Relaxed structures from a DFT study of randomly placed Si atoms on Rh sites in RhSi (P213); 6.2 per 100 lattice sites, or 12% of the Rh sites

They can include metastable forms, forms that only their symmetry keeps from distorting, and reference structures, such as a clean host or a free molecule. Many lattices were held, and may come from another functional. Learned potentials proposed many of the starting structures, and made any amorphous part.

A periodic cell (84 Rh and 108 Si atoms), relaxed in PBEsol with the lattice free:
192
Lattice="0.111 -9.5129 -9.2534 0.3311 -9.5315 9.2695 -14.6536 0.3307 -0.1632" pbc="T T T"
Si -3.651 -9.084 -8.77
Rh -13.782 -8.649 -8.65
Rh -5.701 -10.508 -7.905
Si -6.65 -8.361 -7.878
Si -11.357 -8.515 -7.786
Si -1.337 -8.972 -7.558
Rh -12.658 -10.014 -6.406
Rh -3.333 -9.762 -6.423
Si -13.772 -7.697 -6.37
Rh -8.079 -9.811 -6.288
Si -8.993 -7.572 -6.327
Si -4.124 -7.581 -6.219
Si -8.921 -12.111 -6.016
Rh -2.327 -12.28 -5.52
Si -5.635 -9.883 -5.48
Rh -11.331 -7.632 -5.459
Rh -6.579 -7.49 -5.456
Si -0.657 -10.317 -5.389
Si -10.428 -9.983 -5.396
Si -0.717 -5.647 -5.372
Rh -11.25 -12.315 -5.342
Rh -6.625 -12.047 -5.275
Rh -1.535 -7.986 -5.306
Si -4.201 -12.864 -4.189
Si -8.157 -6.126 -4.156
Si -12.894 -10.909 -4.087
Si -3.14 -10.594 -4.063
Rh -13.785 -8.539 -4.13
Rh -13.622 -13.332 -4.024
Rh -8.962 -8.5 -3.963
Rh -4.23 -8.464 -3.978
Si -12.919 -6.215 -4.02
Rh -4.077 -4.112 -3.968
Rh -13.787 -3.879 -4.048
Si -3.031 -6.297 -3.863
Rh -8.879 -13.188 -3.839
Si -7.909 -10.642 -3.816
Si -1.442 -13.567 -3.47
Si -11.461 -3.787 -3.265
Rh -5.881 -15.597 -3.219
Rh -0.659 -11.323 -3.234
Si -11.299 -8.472 -3.18
Si -11.216 -13.259 -3.066
Si -6.522 -13.198 -3.099
Si -6.432 -7.991 -3.129
Rh -10.472 -6.16 -3.136
Si -6.305 -3.753 -3.052
Rh -10.189 -15.6 -3.019
Rh -5.346 -11 -3.034
Rh -10.358 -10.928 -2.984
Si -1.379 -8.822 -3.039
Rh -0.692 -6.446 -3.027
Si -1.698 -4.183 -2.958
Rh -4.933 -6.321 -2.184
Rh -7.774 -5.313 -1.976
Si -4.335 -2.476 -1.981
Rh -12.811 -9.88 -1.936
Si -9.235 -3.381 -1.857
Si -13.81 -12.253 -1.844
Si -13.736 -7.614 -1.771
Rh -12.915 -5.282 -1.781
Si -7.921 -14.814 -1.742
Si -3.646 -12.725 -1.702
Si -8.221 -11.948 -1.677
Rh -2.827 -10.344 -1.687
Si -8.967 -7.604 -1.73
Si -13.864 -2.992 -1.695
Rh -2.557 -14.985 -1.589
Rh -12.714 -14.686 -1.59
Rh -7.403 -9.527 -1.63
Si -3.49 -7.999 -1.564
Rh -11.095 -17.254 -0.854
Si -4.985 -14.986 -0.937
Si -10.517 -9.784 -0.939
Si -10.641 -5.189 -0.916
Rh -11.497 -2.87 -0.858
Rh -6.596 -16.824 -0.823
Si -10.439 -14.806 -0.772
Rh -6.005 -12.721 -0.79
Si -0.478 -10.401 -0.772
Si -10.677 -0.538 -0.825
Si -10.581 -12.231 -0.74
Si -5.183 -10.376 -0.745
Rh -1.319 -8.017 -0.679
Rh -11.453 -7.501 -0.734
Si -0.644 -5.666 -0.701
Rh -1.297 -17.79 -0.578
Si -0.38 -15.084 -0.639
Rh -1.353 -12.618 -0.616
Si -3.385 -5.168 -0.586
Rh -1.654 -3.423 -0.554
Rh -7.251 -2.878 -0.617
Si -0.812 -0.983 -0.65
Si -5.834 -7.91 -0.462
Si -5.899 -5.028 -0.464
Rh -8.645 -13.431 0.204
Si -12.781 -13.067 0.203
Si -12.484 -10.745 0.217
Si -8.319 -6.359 0.207
Rh -4.504 -3.227 0.247
Si -7.607 -10.698 0.548
Rh -9.133 -8.625 0.502
Rh -8.745 -18.03 0.587
Si -2.803 -16.001 0.63
Si -12.679 -15.816 0.599
Rh -13.716 -8.682 0.606
Si -12.834 -6.108 0.612
Rh -13.756 -3.819 0.583
Si -12.923 -1.428 0.576
Si -7.849 -15.68 0.743
Rh -3.694 -13.558 0.698
Si -2.882 -11.28 0.733
Rh -3.679 -8.965 0.658
Si -8.111 -1.091 0.689
Si -9.008 -3.659 0.88
Si -2.938 -6.738 1.15
Rh -5.146 -15.819 1.449
Si -6.371 -6.313 1.4
Rh -10.272 -5.778 1.376
Si -2.896 -2.014 1.381
Rh -10.386 -1.573 1.447
Rh -10.22 -15.64 1.468
Si -1.216 -13.726 1.5
Si -6.054 -13.45 1.502
Rh -9.877 -11.188 1.48
Si -11.506 -3.682 1.469
Rh -0.327 -16.065 1.586
Rh 0.22 -11.663 1.634
Rh -5.311 -11.128 1.591
Si -11.338 -8.583 1.554
Si -10.951 -13.347 1.655
Si -1.348 -8.86 1.683
Rh -0.398 -6.581 1.676
Si -1.304 -4.223 1.722
Si -6.405 -3.357 1.688
Rh -0.507 -1.911 1.78
Si -5.551 -8.673 2.032
Si -4.081 -4.124 2.502
Si -8.906 -7.65 2.73
Rh -7.697 -14.717 2.836
Si -8.395 -12.386 2.847
Rh -7.654 -9.854 2.822
Rh -8.047 -4.808 2.821
Rh -12.586 -14.944 2.927
Si -12.67 -10.231 2.859
Si -13.49 -7.613 2.871
Rh -12.664 -5.244 2.947
Rh -2.746 -15.012 2.959
Si -13.511 -12.79 2.952
Si -3.666 -12.65 3.027
Rh -2.563 -10.481 3.016
Si -13.634 -2.911 2.978
Rh -2.504 -5.639 3.205
Rh -6.639 -7.182 3.534
Si -10.091 -10.014 3.622
Si -5.215 -14.86 3.735
Rh -11.273 -12.156 3.748
Si -10.22 -14.829 3.756
Rh -11.161 -7.55 3.756
Si -10.378 -5.143 3.837
Rh -1.203 -12.839 3.909
Rh -6.128 -12.563 3.937
Si -5.886 -4.859 3.917
Si -0.418 -10.542 3.977
Si -5.424 -10.285 3.972
Rh -1.173 -8.132 4.043
Si -0.247 -5.833 4.057
Si -4.311 -6.959 4.207
Si -3.476 -9.071 4.732
Rh -8.832 -13.378 5.028
Si -7.906 -10.963 4.979
Rh -13.416 -8.844 4.962
Si -8.247 -6.109 4.995
Rh -8.923 -8.558 5.161
Si -12.639 -6.199 5.288
Si -12.595 -11.077 5.404
Si -2.559 -11.363 5.454
Si -2.322 -6.355 5.464
Si -11.183 -8.604 6.042
Si -6.737 -8.391 6.142
Rh -10.052 -11.03 6.155
Si -1.154 -9.082 6.326
Rh -0.304 -11.434 6.371
Rh -5.948 -10.685 6.411
Rh -0.171 -6.79 6.426
Si -4.031 -7.302 6.795
Rh -3.447 -9.583 7.073
Si -8.038 -10.531 7.455
Rh -12.621 -10.059 7.53
Si -8.917 -7.783 7.483
Si -13.544 -7.834 7.618
Si -5.457 -9.4 8.403

A periodic cell (84 Rh and 108 Si atoms), relaxed in PBEsol with the lattice free:
192
Lattice="4.6542 -9.392 4.6727 14.2229 4.8831 0.1178 0.1304 4.8448 14.1878" pbc="T T T"
Rh 5.572 0.703 0.838
Si 11.102 3.315 0.927
Rh 4.01 -1.69 1.55
Si 3.184 0.54 1.638
Si 7.936 0.815 1.733
Si 12.512 1.024 1.749
Rh 8.822 3.289 1.744
Rh 13.474 3.261 1.748
Si 5.397 -3.046 3.044
Rh 6.608 -0.803 3.042
Rh 1.706 -0.688 3.082
Si 5.623 1.728 3.073
Rh 11.097 -0.388 3.174
Rh 15.785 -0.343 3.224
Si 10.234 1.842 3.217
Si 14.966 1.927 3.234
Rh 11.128 4.22 3.214
Si 10.547 -3.613 3.583
Rh 3.255 1.745 3.808
Si 7.731 -3.685 3.894
Si 4.133 -0.706 3.919
Si 13.533 4.332 3.893
Rh 3.159 -3.002 3.971
Rh 7.873 1.839 4.035
Si 3.827 -5.363 4.077
Si 8.818 -0.753 4.073
Si 13.435 -0.353 4.131
Si 8.788 4.163 4.127
Si 13.305 -5.078 4.256
Rh 12.613 -2.728 4.33
Rh 12.63 2.036 4.285
Si 6.078 -6.282 5.288
Rh 5.593 -3.829 5.42
Si 1.917 -1.47 5.431
Si 6.501 -1.459 5.422
Rh 0.735 0.679 5.428
Rh 5.523 0.81 5.352
Rh 5.404 -8.653 5.497
Rh 15.128 -3.561 5.524
Si 11.059 -1.356 5.534
Rh 10.245 1.005 5.548
Si 6.419 3.201 5.533
Si 11.203 -6.449 5.602
Si 15.877 -1.221 5.596
Rh 15.002 1.176 5.592
Si 10.978 3.366 5.552
Si 9.836 -4.567 5.704
Si 7.892 0.858 6.214
Si 13.688 3.285 6.231
Si 8.329 -6.435 6.278
Si 3.196 -3.837 6.328
Si 7.803 -3.587 6.326
Si 3.197 0.85 6.263
Rh 4.031 3.154 6.298
Rh 3.973 -6.222 6.371
Rh 4.194 -1.528 6.379
Rh 8.807 -1.431 6.425
Si 12.576 0.879 6.432
Si 12.763 -3.707 6.513
Si 17.326 -3.631 6.467
Rh 13.585 -1.306 6.526
Si 12.587 5.761 6.454
Rh 8.723 3.202 6.562
Rh 6.503 -5.366 7.683
Rh 1.801 -0.544 7.747
Si 5.486 -7.697 7.798
Rh 11.096 -5.185 7.771
Si 5.551 -3.002 7.812
Rh 6.537 -0.407 7.834
Si 0.819 1.696 7.796
Si 5.367 1.698 7.777
Si 10.409 1.842 7.832
Si 15.244 2.021 7.84
Si 10.23 -2.925 7.909
Rh 11.1 -0.558 7.894
Rh 11.102 4.203 7.873
Si 14.982 -2.79 7.952
Rh 15.877 -0.366 7.991
Rh 6.444 3.89 7.964
Si 12.842 2.4 8.409
Si 3.979 -5.342 8.691
Si 8.799 -5.301 8.73
Rh 3.196 -2.969 8.693
Rh 7.844 -2.987 8.707
Si 4.154 -0.587 8.657
Rh 3.18 1.721 8.732
Si 7.764 1.718 8.691
Si 4.049 3.993 8.747
Rh 12.662 6.541 8.747
Rh 12.558 -2.909 8.806
Rh 17.294 -2.805 8.813
Si 8.776 -0.767 8.768
Si 8.721 4.41 8.776
Si 13.392 -0.617 8.85
Si 13.799 4.434 9.04
Rh 9.825 0.951 9.972
Rh 14.402 1.165 9.969
Si 6.354 -6.263 10.088
Rh 5.519 -3.911 10.088
Si 10.933 3.34 10.144
Si 6.465 -1.492 10.173
Si 11.086 -1.366 10.151
Si 15.748 -1.287 10.227
Rh 5.706 0.89 10.192
Si 1.725 3.251 10.182
Si 16.032 3.484 10.178
Rh 10.181 5.771 10.194
Rh 10.26 -3.883 10.254
Rh 14.884 -3.69 10.268
Si 6.443 3.242 10.335
Rh 15.164 5.886 10.436
Si 7.844 -3.901 11.017
Rh 4.098 -1.519 10.965
Si 3.262 0.802 11.008
Si 12.371 1.659 11.019
Rh 8.815 -1.537 11.113
Rh 18.258 -1.374 11.101
Si 17.418 1.052 11.101
Rh 8.762 3.287 11.133
Si 7.876 5.65 11.123
Si 12.632 5.73 11.116
Rh 13.387 8.044 11.139
Si 12.551 -3.732 11.2
Rh 4.093 3.121 11.152
Rh 13.407 -1.354 11.258
Si 7.877 0.908 11.302
Rh 14.038 3.631 11.463
Rh 6.348 -5.378 12.444
Rh 15.934 -0.36 12.431
Si 5.454 -3.031 12.462
Si 10.911 -0.754 12.472
Rh 6.418 -0.676 12.525
Si 10.332 1.62 12.495
Si 14.851 1.727 12.504
Rh 11.209 4.255 12.499
Si 10.108 -3.181 12.557
Si 14.902 -2.748 12.584
Si 5.583 1.731 12.593
Rh 1.789 4.139 12.593
Si 10.238 6.372 12.626
Rh 6.486 4.032 12.674
Si 14.973 6.817 12.664
Si 15.84 4.365 12.961
Si 4.141 -0.614 13.257
Rh 7.749 -3.112 13.355
Si 18.219 -0.541 13.41
Rh 3.056 1.529 13.367
Rh 17.171 2.224 13.438
Rh 7.954 6.459 13.425
Si 8.625 -0.735 13.521
Si 13.378 -0.316 13.474
Rh 12.522 1.999 13.505
Si 4.127 4.045 13.465
Si 8.899 4.111 13.479
Rh 12.36 -2.518 13.605
Rh 8.102 1.754 13.605
Rh 12.576 6.76 13.555
Si 13.786 8.903 13.64
Si 13.329 4.383 13.656
Rh 5.297 -3.92 14.739
Si 15.778 -1.31 14.729
Rh 5.452 0.776 14.826
Rh 14.893 1.059 14.822
Rh 10.187 -3.872 14.89
Si 6.107 -1.614 14.901
Si 10.662 -1.325 14.922
Si 1.761 3.193 14.949
Rh 14.998 5.756 14.926
Si 6.534 3.133 14.979
Rh 10.248 5.707 14.964
Si 10.685 1.138 15.055
Si 11.164 3.517 15.122
Si 15.861 3.338 15.245
Si 17.17 0.914 15.535
Si 7.745 -4.03 15.623
Si 7.797 0.543 15.63
Rh 8.419 -1.774 15.731
Si 3.2 0.837 15.779
Rh 13.516 3.55 15.922
Si 12.85 1.182 16.14
Rh 3.863 -1.865 16.263
Rh 13.875 -1.152 16.264
Rh 9.1 2.404 16.437
Si 11.42 -0.981 17.126
Si 16.046 -0.684 17.215
Rh 6.216 -0.572 17.198
Si 10.165 -3.101 17.291
Si 5.641 -2.998 17.342
Si 14.9 2.248 17.438
Si 9.024 -0.926 17.841
Si 17.041 1.394 17.956
Rh 7.897 -2.964 18.358
